Relaxed structures: Si/Si0.6875Ge0.3125 on Ge(001)

Each layer is strained to the substrate's lattice, and an alloy is one quasirandom cell.

A superlattice of the two layers (Ge16Si80), relaxed in r2SCAN:
96
Lattice="7.9903 0 0 0 7.9903 0 0 0 31.9216" pbc="T T T"
Si 3.985 0.023 0.674
Si 0.006 3.998 0.658
Si 3.991 3.973 0.669
Si 0.012 7.988 0.654
Si 1.995 0.005 1.988
Si 5.997 -0.001 1.966
Si 1.997 3.99 1.982
Si 5.995 3.996 1.971
Si 1.993 1.999 3.302
Si 5.998 1.997 3.286
Si 1.999 5.992 3.292
Si 5.992 5.994 3.286
Si 3.999 1.998 4.604
Si 7.988 1.999 4.612
Si -0.001 5.992 4.604
Si 3.997 5.993 4.605
Si 3.997 0 5.919
Si 3.997 3.995 5.92
Si 7.989 3.997 5.923
Si 7.989 7.989 5.922
Si 1.999 0 7.234
Si 5.992 -0.001 7.235
Si 1.998 3.996 7.235
Si 5.992 3.996 7.237
Si 1.998 1.997 8.549
Si 5.992 1.997 8.548
Si 5.992 5.993 8.55
Si 1.999 5.994 8.551
Si 3.996 1.997 9.865
Si 7.989 1.996 9.862
Si 3.997 5.993 9.866
Si 7.988 5.994 9.863
Si 3.998 0 11.182
Si 7.987 0.001 11.181
Si 3.996 3.995 11.18
Si 7.989 3.994 11.173
Si 1.997 0 12.489
Si 5.992 0.002 12.505
Si 1.993 3.995 12.487
Si 5.996 3.993 12.493
Si 1.995 1.998 13.799
Si 5.994 2.004 13.82
Si 1.993 5.992 13.801
Si 5.996 5.986 13.812
Si 0.011 1.998 15.128
Si 3.983 2.019 15.118
Si 0.004 5.992 15.129
Si 3.989 5.971 15.109
Si 0.005 0.001 16.446
Si 0.03 3.993 16.441
Si 3.962 3.999 16.439
Ge 3.989 7.985 16.464
Si 6.028 0.003 17.777
Si 1.996 4.016 17.79
Ge 5.99 3.989 17.764
Si 1.96 7.968 17.8
Ge 1.992 1.993 19.149
Si 1.966 5.995 19.127
Ge 6.025 6.021 19.145
Ge 5.998 1.966 19.171
Si 0.004 2.014 20.524
Si 3.99 1.958 20.518
Si 0.029 5.976 20.503
Ge 3.965 6.033 20.495
Si 0.004 3.997 21.822
Ge 3.992 3.971 21.84
Si 3.988 0.022 21.892
Ge 0.008 7.987 21.872
Si 2.02 0.004 23.23
Si 5.971 0.001 23.225
Ge 1.964 3.991 23.223
Ge 6.027 3.995 23.217
Si 1.991 1.97 24.562
Si 5.999 1.975 24.567
Si 1.996 6.02 24.555
Si 5.995 6.016 24.559
Si 0.008 1.98 25.883
Si 3.988 2.015 25.865
Si 0.003 6.011 25.877
Si 3.992 5.975 25.858
Si 0.004 0 27.22
Si 0.029 3.996 27.168
Si 3.966 3.999 27.183
Ge 3.991 7.986 27.218
Si 6.021 0.003 28.543
Si 1.99 4.017 28.523
Ge 5.999 3.991 28.504
Si 1.969 7.969 28.561
Ge 1.993 2.005 29.897
Ge 5.999 1.977 29.922
Si 1.967 5.987 29.874
Ge 6.025 6.012 29.899
Ge 3.963 5.995 31.249
Si 0.007 2.001 31.278
Si 3.99 1.997 31.269
Si 0.032 5.99 31.255
